Relaxed structures from a DFT study of interstitial Ir in Si3N4 (P63/m)

They can include metastable forms and reference structures, such as a clean host or a free molecule. Learned potentials proposed many of the starting structures, and made any amorphous part.

A periodic cell (IrN96Si72, charge +2, net moment 1 μB), relaxed in HSE06:
169
Lattice="0 -13.173 0 11.4082 -6.5865 0 -3.8027 6.5865 11.6245" pbc="T T T"
N 8.627 -15.359 0.719
Si 5.391 -14.683 0.719
Si 10.018 -14.324 0.725
N 5.185 -12.959 0.714
N 8.995 -11.181 0.715
Si 7.404 -10.492 0.72
N -0.003 -8.768 0.727
N 4.839 -8.769 0.723
N 7.646 -8.774 0.695
Si 1.595 -8.107 0.734
Si 6.244 -7.74 0.726
N 1.419 -6.384 0.726
N 5.167 -4.61 0.724
Si 3.582 -3.9 0.728
N 3.79 -2.171 0.7
N 1.375 -11.168 0.755
Si -0.213 -10.469 0.772
Si 9.217 -8.066 0.757
N 8.992 -6.359 0.752
N 1.039 -2.238 0.751
Si 2.389 -1.176 0.764
N 10.386 -17.58 2.2
Si 7.809 -15.842 2.173
N 6.225 -15.135 2.165
N 2.369 -13.373 2.183
N 9.987 -13.377 2.17
Si 5.185 -12.011 2.175
Si 9.815 -11.655 2.178
Si 2.215 -11.64 2.207
N 3.805 -10.973 2.177
N 6.591 -10.993 2.164
Si 4.02 -9.256 2.183
N 2.433 -8.556 2.18
N 10.053 -8.542 2.184
N 6.202 -6.792 2.174
Si 1.387 -5.436 2.184
Si 8.973 -5.414 2.214
Si 6.004 -5.066 2.181
N -0.002 -4.405 2.186
N 2.781 -4.403 2.178
N 7.594 -4.383 2.178
Si 0.213 -2.699 2.207
N 8.624 -15.349 3.619
Si 5.391 -14.691 3.619
Si 10.027 -14.329 3.62
N 5.211 -12.965 3.622
N 8.98 -11.198 3.626
Si 7.396 -10.494 3.62
N 0.002 -8.78 3.631
N 4.828 -8.764 3.633
N 7.61 -8.779 3.619
Si 1.596 -8.107 3.635
Si 9.2 -8.104 3.643
Si 6.227 -7.739 3.632
N 1.412 -6.383 3.634
N 9.013 -6.38 3.646
N 5.172 -4.617 3.631
Si 3.588 -3.911 3.634
N 1.021 -2.183 3.647
N 3.8 -2.193 3.623
Si 2.419 -1.156 3.645
N 1.376 -11.198 3.651
Si -0.209 -10.494 3.653
Si 5.187 -12.017 5.073
Si 2.215 -11.656 5.099
N 3.806 -10.981 5.095
N 6.585 -10.99 5.071
Si 4.017 -9.263 5.084
N 2.434 -8.557 5.086
N -1.408 -6.794 5.072
N 6.194 -6.791 5.084
Si 1.379 -5.435 5.086
Si 8.987 -5.431 5.098
Si -1.594 -5.07 5.075
Si 6.01 -5.067 5.082
N -0.004 -4.395 5.099
N 2.778 -4.41 5.085
N 7.604 -4.394 5.087
Si 0.21 -2.68 5.097
Si 7.815 -2.68 5.064
N -1.374 -1.975 5.092
N 6.229 -1.975 5.067
N 2.395 -0.209 5.096
N -1.018 2.175 5.099
N 8.629 -15.353 6.518
N 5.237 -12.974 6.534
N 8.961 -11.218 6.534
Si -0.203 -10.505 6.545
Si 7.392 -10.475 6.511
N 0.012 -8.791 6.539
N 4.825 -8.771 6.54
N 7.608 -8.769 6.532
Si 1.602 -8.108 6.537
Si 9.199 -8.105 6.54
Si -1.367 -7.76 6.504
Si 6.219 -7.737 6.533
N 1.404 -6.381 6.544
N 9.027 -6.383 6.548
N 5.173 -4.617 6.538
Si 3.585 -3.918 6.535
N 3.801 -2.201 6.54
Si 5.391 -1.533 6.511
Si 2.421 -1.162 6.543
N 1.381 -11.212 6.553
N 1.015 -2.18 6.554
Si 7.819 -2.705 7.946
Si 5.217 -11.997 7.953
N 3.816 -11.003 8.018
N 6.567 -10.935 7.967
Si 4.024 -9.274 7.99
N 2.439 -8.564 7.993
N -1.386 -6.815 7.966
N 6.187 -6.79 7.992
Si 1.362 -5.433 7.992
Si -1.612 -5.108 7.961
Si 6.011 -5.066 7.984
N -0.04 -4.399 8.023
N 2.767 -4.405 7.995
N 7.609 -4.406 7.991
Si 0.202 -2.682 7.997
N -1.389 -1.992 8.002
N 6.23 -2.005 7.963
N 2.421 -0.214 8.003
Si -2.412 1.15 7.993
Si 2.215 1.509 7.999
N -1.021 2.185 7.999
Si 7.329 -10.439 9.429
N 4.838 -8.783 9.445
Si 1.607 -8.107 9.439
Si -1.354 -7.772 9.394
Si 6.218 -7.731 9.439
N 1.381 -6.385 9.448
N 5.187 -4.586 9.444
Si 3.588 -3.911 9.437
Si 5.407 -1.556 9.4
Si -2.199 -1.506 9.449
N 1.372 1.96 9.447
Si -0.207 2.664 9.447
N -2.78 4.395 9.418
N 0.013 -8.785 9.457
N 7.615 -8.765 9.45
N -2.583 -4.82 9.465
N 1.02 -2.186 9.451
N 3.821 -2.182 9.456
Si 2.412 -1.157 9.451
N -2.38 0.208 9.45
N 5.471 0.224 9.466
Ir 7.606 -13.173 10.171
Si 5.157 -11.988 10.948
N 3.79 -10.976 10.886
N 6.583 -10.982 10.924
Si 4.011 -9.251 10.895
N 2.431 -8.547 10.895
N -1.668 -6.811 10.877
N 6.183 -6.795 10.892
Si 1.391 -5.43 10.892
Si 6.002 -5.082 10.893
Si -1.604 -5.031 10.942
N -0.018 -4.405 10.886
N 2.783 -4.401 10.892
N 7.597 -4.409 10.892
Si 0.215 -2.676 10.905
N -1.384 -2.001 10.898
N 6.386 -1.768 10.877
N 2.422 -0.203 10.895
Si -2.414 1.144 10.904
Si 2.196 1.52 10.903
N -1.035 2.196 10.897
Si -3.526 3.852 10.913

A periodic cell (IrN96Si72, charge +1, net moment 2 μB), relaxed in HSE06:
169
Lattice="0 -13.173 0 11.4082 -6.5865 0 -3.8027 6.5865 11.6245" pbc="T T T"
N 8.629 -15.36 0.72
Si 5.396 -14.69 0.723
Si 10.024 -14.329 0.723
N 5.2 -12.966 0.72
N 1.394 -11.17 0.746
N 8.988 -11.194 0.72
Si 7.397 -10.501 0.723
N -0.005 -8.785 0.72
N 4.825 -8.759 0.726
N 7.611 -8.785 0.72
Si 1.591 -8.112 0.729
Si 6.229 -7.74 0.729
N 1.411 -6.386 0.726
N 8.976 -6.382 0.746
N 5.173 -4.616 0.726
Si 3.588 -3.909 0.729
N 1.038 -2.209 0.746
N 3.803 -2.19 0.72
Si -0.201 -10.496 0.752
Si 9.191 -8.1 0.752
Si 2.419 -1.164 0.752
N 10.39 -17.594 2.187
Si 7.815 -15.847 2.177
N 6.232 -15.139 2.172
N 2.385 -13.375 2.187
N 9.995 -13.38 2.172
Si 5.186 -12.018 2.176
Si 9.817 -11.656 2.177
Si 2.22 -11.646 2.198
N 3.809 -10.975 2.182
N 6.59 -11.001 2.172
Si 4.017 -9.257 2.182
N 2.429 -8.558 2.18
N 10.042 -8.552 2.187
N 6.197 -6.791 2.18
Si 1.383 -5.437 2.182
Si 8.975 -5.428 2.198
Si 6.009 -5.066 2.182
N 0 -4.398 2.182
N 2.783 -4.412 2.18
N 7.6 -4.388 2.182
Si 0.213 -2.687 2.198
N 8.626 -15.349 3.626
Si 5.393 -14.694 3.624
Si 10.029 -14.329 3.624
N 5.211 -12.969 3.626
N 1.376 -11.201 3.643
N 8.98 -11.202 3.626
Si -0.21 -10.5 3.642
Si 7.395 -10.497 3.624
N 0 -8.784 3.628
N 4.824 -8.761 3.633
N 7.607 -8.781 3.628
Si 1.593 -8.109 3.633
Si 9.198 -8.106 3.642
Si 6.226 -7.74 3.633
N 1.409 -6.384 3.633
N 9.012 -6.381 3.643
N 5.176 -4.615 3.633
Si 3.59 -3.912 3.633
N 1.02 -2.178 3.643
N 3.801 -2.195 3.628
Si 2.421 -1.155 3.642
Si 5.185 -12.019 5.076
Si 2.213 -11.653 5.094
N 3.805 -10.979 5.09
N 6.585 -10.995 5.075
Si 4.016 -9.262 5.084
N 2.43 -8.559 5.085
N -1.406 -6.792 5.075
N 6.197 -6.79 5.085
Si 1.38 -5.434 5.084
Si 8.985 -5.431 5.094
Si -1.592 -5.068 5.076
Si 6.013 -5.065 5.084
N -0.001 -4.392 5.09
N 2.782 -4.412 5.085
N 7.606 -4.389 5.09
Si 0.211 -2.677 5.094
Si 7.816 -2.674 5.076
N -1.374 -1.972 5.092
N 6.229 -1.973 5.075
N 2.395 -0.205 5.092
N -1.02 2.176 5.092
N 8.624 -15.339 6.531
N 5.221 -12.972 6.531
N 1.374 -11.208 6.546
N 8.972 -11.209 6.531
Si -0.209 -10.5 6.541
Si 7.392 -10.487 6.52
N 0.006 -8.786 6.536
N 4.823 -8.762 6.538
N 7.606 -8.776 6.536
Si 1.597 -8.107 6.536
Si 9.197 -8.105 6.541
Si -1.37 -7.745 6.52
Si 6.223 -7.737 6.536
N 1.409 -6.383 6.538
N 9.019 -6.38 6.546
N 5.177 -4.616 6.538
Si 3.589 -3.916 6.536
N 1.016 -2.173 6.546
N 3.797 -2.199 6.536
Si 5.386 -1.528 6.52
Si 2.42 -1.156 6.541
Si 5.186 -12.009 7.965
N 3.803 -10.984 7.998
N 6.568 -10.965 7.972
Si 4.018 -9.264 7.989
N 2.433 -8.558 7.992
N -1.37 -6.792 7.972
N 6.195 -6.788 7.992
Si 1.377 -5.434 7.989
Si -1.585 -5.074 7.965
Si 6.014 -5.062 7.989
N -0.005 -4.388 7.998
N 2.781 -4.415 7.992
N 7.611 -4.389 7.998
Si 0.209 -2.672 7.994
Si 7.807 -2.678 7.965
N -1.382 -1.98 7.997
N 6.212 -2.004 7.972
N 2.406 -0.208 7.997
Si -2.418 1.155 7.994
Si 2.21 1.516 7.994
N -1.023 2.186 7.997
Si 7.374 -10.474 9.42
N 0.006 -8.786 9.448
N 4.83 -8.773 9.445
N 7.606 -8.776 9.448
Si 1.6 -8.106 9.441
Si -1.349 -7.736 9.42
Si 6.221 -7.735 9.441
N 1.395 -6.383 9.445
N -2.457 -4.664 9.441
N 5.183 -4.604 9.445
Si 3.589 -3.919 9.441
N 1.015 -2.172 9.447
N 3.797 -2.199 9.448
Si 5.384 -1.551 9.42
Si -2.207 -1.514 9.447
Si 2.415 -1.155 9.447
N -2.389 0.206 9.447
N 5.268 0.204 9.441
N 1.374 1.965 9.447
Si -0.207 2.668 9.447
N -2.81 4.459 9.44
Ir 7.605 -13.174 10.171
N 3.797 -10.975 10.894
N 6.614 -11.047 10.902
Si 4.01 -9.256 10.895
N 2.43 -8.552 10.895
N -1.465 -6.791 10.902
N 6.192 -6.793 10.895
Si 1.388 -5.432 10.895
Si 6.011 -5.073 10.895
Si -1.581 -5.036 10.923
N 0.006 -4.388 10.894
N 2.788 -4.415 10.895
N 7.606 -4.398 10.894
Si 0.215 -2.668 10.902
N -1.38 -1.983 10.897
N 6.26 -1.923 10.902
N 2.408 -0.204 10.897
Si -2.417 1.148 10.901
Si 5.152 1.148 10.923
Si 2.204 1.519 10.902
N -1.027 2.186 10.897
Si -3.57 3.887 10.922

A periodic cell (IrN96Si72, net moment 1 μB), relaxed in HSE06:
169
Lattice="0 -13.173 0 11.4082 -6.5865 0 -3.8027 6.5865 11.6245" pbc="T T T"
N 8.615 -15.322 0.736
Si 5.407 -14.696 0.718
Si 10.023 -14.315 0.731
N 5.208 -12.968 0.72
N 1.36 -11.174 0.746
N 8.986 -11.191 0.722
Si 7.398 -10.492 0.721
N 4.833 -8.772 0.724
N 7.629 -8.777 0.711
Si 1.604 -8.092 0.734
Si 9.213 -8.075 0.739
Si 6.236 -7.741 0.722
N 1.423 -6.37 0.728
N 5.187 -4.62 0.724
Si 3.602 -3.919 0.728
N 1.052 -2.22 0.739
N 3.816 -2.201 0.729
Si 2.432 -1.174 0.746
Si -0.226 -10.444 0.751
N 0.013 -8.741 0.76
N 8.985 -6.366 0.755
N 10.383 -17.566 2.195
Si 7.816 -15.836 2.18
N 6.23 -15.138 2.177
N 2.387 -13.377 2.183
N 9.993 -13.368 2.183
Si 5.184 -12.017 2.173
Si 2.205 -11.647 2.189
Si 9.816 -11.647 2.182
N 3.801 -10.978 2.176
N 6.588 -10.993 2.173
Si 4.021 -9.262 2.18
N 2.441 -8.547 2.183
N 10.048 -8.548 2.18
N 6.198 -6.793 2.177
Si 1.386 -5.429 2.182
Si 8.98 -5.415 2.196
Si 6.016 -5.065 2.179
N 0.001 -4.394 2.189
N 2.79 -4.413 2.181
N 7.602 -4.378 2.19
Si 0.219 -2.683 2.185
N 8.626 -15.342 3.631
Si 5.392 -14.692 3.623
Si 10.029 -14.324 3.63
N 5.212 -12.966 3.624
N 1.374 -11.201 3.642
N 8.979 -11.198 3.635
Si -0.212 -10.493 3.644
Si 7.394 -10.493 3.628
N 0.003 -8.778 3.64
N 4.829 -8.766 3.632
N 7.611 -8.779 3.623
Si 1.596 -8.104 3.634
Si 9.203 -8.102 3.634
Si 6.228 -7.739 3.63
N 1.409 -6.38 3.634
N 9.017 -6.378 3.64
N 5.176 -4.618 3.632
Si 3.592 -3.912 3.634
N 1.021 -2.18 3.64
N 3.801 -2.194 3.632
Si 2.42 -1.155 3.638
Si 5.186 -12.019 5.075
Si 2.214 -11.654 5.09
N 3.805 -10.979 5.082
N 6.584 -10.991 5.078
Si 4.017 -9.262 5.083
N 2.432 -8.554 5.085
N -1.409 -6.792 5.085
N 6.198 -6.791 5.082
Si 1.376 -5.433 5.087
Si 8.986 -5.433 5.093
Si -1.599 -5.069 5.09
Si 6.011 -5.067 5.084
N -0.007 -4.393 5.096
N 2.777 -4.41 5.084
N 7.604 -4.393 5.086
Si 0.21 -2.679 5.09
Si 7.817 -2.677 5.076
N -1.374 -1.974 5.087
N 6.23 -1.974 5.071
N 2.391 -0.208 5.091
N -1.019 2.174 5.092
N 8.63 -15.358 6.526
N 5.223 -12.973 6.527
N 1.378 -11.209 6.54
N 8.959 -11.218 6.546
Si -0.206 -10.508 6.541
Si 7.382 -10.485 6.535
N 0.006 -8.792 6.535
N 4.821 -8.758 6.532
N 7.607 -8.775 6.528
Si 1.594 -8.108 6.539
Si 9.199 -8.109 6.539
Si -1.373 -7.756 6.527
Si 6.223 -7.739 6.535
N 1.403 -6.381 6.54
N 9.023 -6.387 6.541
N 5.166 -4.626 6.535
Si 3.584 -3.916 6.538
N 1.016 -2.185 6.546
N 3.799 -2.199 6.535
Si 5.395 -1.532 6.521
Si 2.419 -1.159 6.542
Si 5.176 -11.999 7.96
N 3.793 -10.974 7.98
N 6.542 -10.936 7.978
Si 4.016 -9.256 7.987
N 2.433 -8.551 7.988
N -1.383 -6.815 7.982
N 6.191 -6.794 7.988
Si 1.364 -5.437 7.996
Si -1.622 -5.105 7.99
Si 6.009 -5.071 7.986
N -0.035 -4.403 8.013
N 2.768 -4.409 7.992
N 7.604 -4.417 7.975
Si 0.204 -2.687 7.997
Si 7.832 -2.709 7.972
N -1.38 -1.981 7.998
N 6.227 -2.03 7.957
N 2.398 -0.211 7.995
Si -2.413 1.148 7.992
Si 2.207 1.517 7.995
N -1.004 2.156 7.99
N 0.021 -8.787 9.447
N 7.616 -8.769 9.431
N 4.817 -8.75 9.437
Si 1.608 -8.111 9.448
Si -1.376 -7.772 9.429
Si 6.224 -7.739 9.441
N 1.407 -6.384 9.448
N 5.178 -4.612 9.444
Si 3.589 -3.911 9.441
N 1.023 -2.19 9.446
N 3.819 -2.194 9.441
Si -2.208 -1.51 9.448
Si 5.416 -1.523 9.398
Si 2.425 -1.161 9.446
N -2.386 0.21 9.45
N 5.22 0.221 9.419
N 1.379 1.965 9.448
Si -0.208 2.672 9.446
N -2.678 4.241 9.412
Si 7.328 -10.472 9.462
N -2.539 -4.75 9.47
Ir 7.488 -13.19 10.129
Si 5.259 -12.008 10.918
N 3.822 -10.997 10.896
N 6.462 -10.74 10.945
Si 4.039 -9.281 10.899
N 2.446 -8.564 10.897
N -1.419 -6.818 10.904
N 6.196 -6.791 10.895
Si 1.372 -5.432 10.895
Si -1.621 -5.083 10.932
Si 6.014 -5.072 10.896
N -0.027 -4.401 10.894
N 2.775 -4.404 10.895
N 7.601 -4.394 10.905
Si 0.209 -2.683 10.901
N -1.376 -1.975 10.899
N 6.304 -1.868 10.879
N 2.394 -0.212 10.894
Si -2.416 1.16 10.901
Si 2.23 1.518 10.897
N -1.008 2.168 10.902
Si -3.538 3.898 10.888

A periodic cell (IrN96Si72, charge +1, net moment 2 μB), relaxed in HSE06:
169
Lattice="0 -13.173 0 11.4082 -6.5865 0 -3.8027 6.5865 11.6245" pbc="T T T"
N 8.626 -15.342 0.723
Si 5.392 -14.695 0.725
Si 10.03 -14.323 0.726
N 5.212 -12.969 0.722
N 1.381 -11.19 0.717
N 8.974 -11.199 0.723
Si -0.21 -10.498 0.72
Si 7.389 -10.493 0.725
N 0.003 -8.782 0.716
N 4.839 -8.792 0.742
N 7.604 -8.773 0.716
Si 1.583 -8.097 0.749
Si 9.196 -8.1 0.72
Si 6.22 -7.748 0.749
N 1.369 -6.378 0.742
N 9.001 -6.376 0.717
N 5.195 -4.58 0.742
Si 3.599 -3.906 0.749
N 1.022 -2.184 0.717
N 3.796 -2.195 0.716
Si 2.417 -1.153 0.72
N 10.391 -17.584 2.168
Si 7.818 -15.841 2.178
N 6.23 -15.141 2.176
N 2.388 -13.377 2.168
N 9.998 -13.374 2.176
Si 5.184 -12.02 2.178
Si 2.209 -11.652 2.173
Si 9.81 -11.65 2.178
N 3.801 -10.981 2.178
N 6.584 -10.995 2.176
Si 4.014 -9.27 2.194
N 2.434 -8.548 2.183
N 10.033 -8.549 2.168
N 6.186 -6.785 2.183
Si 1.368 -5.425 2.194
Si 8.987 -5.428 2.173
Si 6.021 -5.056 2.194
N -0.007 -4.384 2.178
N 2.783 -4.418 2.183
N 7.61 -4.385 2.178
Si 0.207 -2.671 2.173
N 8.625 -15.345 3.629
Si 5.394 -14.692 3.63
Si 10.027 -14.323 3.63
N 5.21 -12.967 3.629
N 1.373 -11.199 3.622
N 8.976 -11.198 3.629
Si -0.212 -10.494 3.62
Si 7.391 -10.495 3.63
N 0 -8.778 3.624
N 4.821 -8.762 3.639
N 7.602 -8.778 3.624
Si 1.591 -8.103 3.638
Si 9.194 -8.104 3.62
Si 6.222 -7.738 3.638
N 1.404 -6.378 3.639
N 9.012 -6.379 3.622
N 5.177 -4.611 3.639
Si 3.591 -3.91 3.638
N 1.018 -2.173 3.622
N 3.801 -2.195 3.624
Si 2.421 -1.153 3.62
Si 5.181 -12.017 5.081
Si 2.209 -11.651 5.072
N 3.799 -10.976 5.086
N 6.582 -10.996 5.081
Si 4.011 -9.26 5.09
N 2.427 -8.555 5.088
N -1.41 -6.786 5.081
N 6.196 -6.788 5.088
Si 1.378 -5.428 5.09
Si 8.986 -5.429 5.072
Si -1.594 -5.062 5.081
Si 6.014 -5.063 5.09
N -0.002 -4.386 5.086
N 2.781 -4.408 5.088
N 7.606 -4.389 5.086
Si 0.209 -2.671 5.072
Si 7.817 -2.672 5.081
N -1.378 -1.97 5.071
N 6.231 -1.969 5.081
N 2.395 -0.203 5.071
N -1.022 2.181 5.071
N 8.624 -15.345 6.534
N 5.21 -12.966 6.534
N 1.365 -11.205 6.527
N 8.978 -11.199 6.534
Si -0.215 -10.484 6.516
Si 7.39 -10.5 6.532
N -0.001 -8.772 6.532
N 4.816 -8.756 6.542
N 7.598 -8.782 6.532
Si 1.59 -8.101 6.537
Si 9.187 -8.111 6.516
Si -1.385 -7.734 6.532
Si 6.221 -7.739 6.538
N 1.412 -6.377 6.542
N 9.021 -6.382 6.527
N 5.175 -4.618 6.542
Si 3.592 -3.91 6.538
N 1.016 -2.163 6.527
N 3.807 -2.196 6.532
Si 5.398 -1.517 6.532
Si 2.431 -1.155 6.516
Si 5.177 -12.017 7.985
N 3.796 -10.972 7.994
N 6.582 -10.998 7.988
Si 4.009 -9.256 7.991
N 2.419 -8.563 7.994
N -1.412 -6.784 7.988
N 6.207 -6.791 7.994
Si 1.383 -5.428 7.991
Si -1.593 -5.059 7.985
Si 6.011 -5.067 7.991
N 0.003 -4.385 7.994
N 2.778 -4.397 7.994
N 7.604 -4.394 7.994
Si 0.2 -2.674 7.962
Si 7.819 -2.675 7.985
N -1.396 -2.001 7.968
N 6.234 -1.968 7.988
N 2.43 -0.202 7.968
Si -2.421 1.167 7.962
Si 2.216 1.516 7.962
N -1.04 2.212 7.968
Si 7.39 -10.502 9.437
N -0.002 -8.773 9.444
N 4.816 -8.756 9.444
N 7.598 -8.782 9.444
Si 1.593 -8.098 9.443
Si -1.387 -7.732 9.437
Si 6.216 -7.738 9.443
N 1.412 -6.377 9.444
N -2.424 -4.601 9.441
N 5.174 -4.618 9.444
Si 3.594 -3.915 9.443
N 3.807 -2.196 9.444
N 0.99 -2.124 9.437
Si -2.223 -1.548 9.416
Si 5.4 -1.517 9.437
Si 2.452 -1.146 9.416
N -2.339 0.207 9.437
N 5.196 0.207 9.441
N 1.344 1.925 9.437
Si -0.234 2.702 9.416
N -2.777 4.403 9.441
Ir -0.002 0.003 10.168
Si 5.189 -12.015 10.891
N 3.807 -10.971 10.89
N 6.589 -10.998 10.891
Si 4.015 -9.251 10.898
N 2.421 -8.567 10.894
N -1.416 -6.79 10.891
N 6.209 -6.787 10.894
Si 1.383 -5.435 10.898
Si -1.597 -5.07 10.891
Si 6.004 -5.064 10.898
N -0.002 -4.394 10.891
N 2.774 -4.397 10.894
N 7.598 -4.385 10.891
Si 0.23 -2.696 10.919
Si 7.811 -2.666 10.891
N 6.23 -1.962 10.891
N -1.347 -1.92 10.898
N 2.336 -0.201 10.898
Si -2.456 1.152 10.919
Si 2.22 1.554 10.919
N -0.994 2.13 10.898

A periodic cell (IrN96Si72, net moment 1 μB), relaxed in HSE06:
169
Lattice="0 -13.173 0 11.4082 -6.5865 0 -3.8027 6.5865 11.6245" pbc="T T T"
N 8.616 -15.34 0.724
Si 5.395 -14.688 0.726
Si 10.022 -14.326 0.726
N 5.216 -12.963 0.725
N 1.371 -11.206 0.721
N 8.976 -11.209 0.725
Si -0.215 -10.503 0.715
Si 7.393 -10.502 0.729
N -0.013 -8.786 0.728
N 4.824 -8.751 0.729
N 7.611 -8.791 0.739
Si 1.577 -8.119 0.739
Si 9.199 -8.108 0.725
Si 6.241 -7.744 0.739
N 1.391 -6.391 0.747
N 9.019 -6.383 0.725
N 5.176 -4.605 0.739
N 1.014 -2.168 0.724
N 3.803 -2.181 0.736
Si 2.418 -1.147 0.722
Si 3.593 -3.891 0.752
N 10.386 -17.583 2.165
Si 7.814 -15.844 2.178
N 6.229 -15.14 2.178
N 2.392 -13.373 2.176
N 9.996 -13.373 2.176
Si 5.181 -12.015 2.178
Si 2.21 -11.648 2.173
Si 9.815 -11.649 2.178
N 3.802 -10.972 2.174
N 6.584 -10.997 2.18
Si 4.014 -9.256 2.182
N 2.427 -8.555 2.186
N 10.033 -8.556 2.178
N 6.199 -6.788 2.187
Si 1.378 -5.429 2.193
Si 8.985 -5.432 2.174
Si 6.014 -5.062 2.189
N 0 -4.387 2.18
N 2.783 -4.409 2.195
N 7.605 -4.388 2.182
Si 0.211 -2.67 2.178
N 8.623 -15.342 3.628
Si 5.391 -14.69 3.63
Si 10.026 -14.321 3.628
N 5.207 -12.965 3.63
N 1.372 -11.197 3.623
N 8.978 -11.194 3.628
Si -0.212 -10.49 3.609
Si 7.391 -10.494 3.631
N -0.001 -8.775 3.62
N 4.823 -8.759 3.635
N 7.603 -8.779 3.634
Si 1.591 -8.102 3.637
Si 9.195 -8.105 3.628
Si 6.225 -7.737 3.638
N 1.408 -6.377 3.643
N 9.014 -6.38 3.627
N 5.177 -4.612 3.641
Si 3.592 -3.907 3.644
N 1.018 -2.169 3.631
N 3.8 -2.192 3.632
Si 2.421 -1.149 3.628
Si 5.178 -12.017 5.083
Si 2.2 -11.648 5.079
N 3.796 -10.975 5.085
N 6.581 -10.995 5.082
Si 4.013 -9.259 5.085
N 2.432 -8.55 5.086
N -1.412 -6.78 5.076
N 6.198 -6.787 5.09
Si 1.38 -5.423 5.092
Si 8.991 -5.425 5.074
Si -1.594 -5.057 5.081
Si 6.016 -5.061 5.092
N -0.001 -4.383 5.087
N 2.781 -4.404 5.093
N 7.608 -4.385 5.09
Si 0.209 -2.667 5.083
Si 7.814 -2.665 5.081
N -1.378 -1.969 5.08
N 6.225 -1.971 5.079
N 2.391 -0.2 5.081
N -1.023 2.191 5.053
N 8.607 -15.317 6.528
N 5.213 -12.968 6.533
N 1.352 -11.199 6.532
N 8.977 -11.201 6.534
Si -0.226 -10.45 6.495
Si 7.391 -10.497 6.534
N 4.817 -8.755 6.539
N 7.598 -8.78 6.532
N 0.007 -8.746 6.503
Si 1.597 -8.091 6.535
Si 9.189 -8.11 6.53
Si -1.388 -7.725 6.53
Si 6.221 -7.738 6.54
N 1.42 -6.369 6.543
N 9.033 -6.379 6.529
N 5.173 -4.62 6.543
Si 3.591 -3.91 6.544
N 1.015 -2.162 6.538
N 3.805 -2.197 6.533
Si 5.397 -1.521 6.536
Si 2.43 -1.154 6.53
N -1.141 2.367 7.897
Si 5.182 -12.02 7.986
N 3.803 -10.973 7.98
N 6.583 -10.999 7.985
Si 4.009 -9.258 7.989
N 2.42 -8.561 7.991
N -1.407 -6.785 7.988
N 6.201 -6.793 7.996
Si 1.381 -5.427 7.996
Si -1.593 -5.06 7.988
Si 6.008 -5.068 7.995
N 0.002 -4.385 7.995
N 2.779 -4.401 7.997
N 7.596 -4.397 7.996
Si 0.204 -2.67 7.983
Si 7.824 -2.677 7.985
N -1.403 -2.016 7.977
N 6.23 -1.976 7.988
N 2.438 -0.202 7.978
Si -2.406 1.181 7.96
Si 2.218 1.516 7.964
Si 7.389 -10.506 9.439
N -0.004 -8.789 9.435
N 4.813 -8.76 9.444
N 7.594 -8.789 9.441
Si 1.582 -8.109 9.443
Si -1.381 -7.74 9.439
Si 6.217 -7.747 9.444
N 1.41 -6.381 9.445
N -2.431 -4.617 9.44
N 5.169 -4.622 9.447
Si 3.59 -3.908 9.447
N 3.8 -2.196 9.442
N 0.997 -2.136 9.447
Si -2.212 -1.56 9.445
Si 5.394 -1.522 9.44
Si 2.434 -1.134 9.449
N -2.368 0.196 9.443
N 5.215 0.205 9.439
N 1.394 1.945 9.444
Si -0.272 2.663 9.391
N -2.793 4.423 9.444
Ir -0.165 0.354 9.725
Si 5.177 -12.022 10.895
N 3.803 -10.974 10.906
N 6.582 -11.003 10.89
Si 4.008 -9.26 10.898
N 2.42 -8.561 10.895
N -1.404 -6.787 10.892
N 6.202 -6.793 10.894
Si 1.381 -5.43 10.897
Si -1.591 -5.061 10.893
Si 6.006 -5.069 10.897
N 0.004 -4.386 10.893
N 2.78 -4.404 10.898
N 7.596 -4.394 10.898
Si 0.204 -2.668 10.911
Si 7.814 -2.673 10.895
N -1.418 -2.041 10.917
N 6.226 -1.974 10.895
N 2.491 -0.207 10.92
Si -2.434 1.155 10.934
Si 2.215 1.509 10.92
N -1.072 2.254 10.935
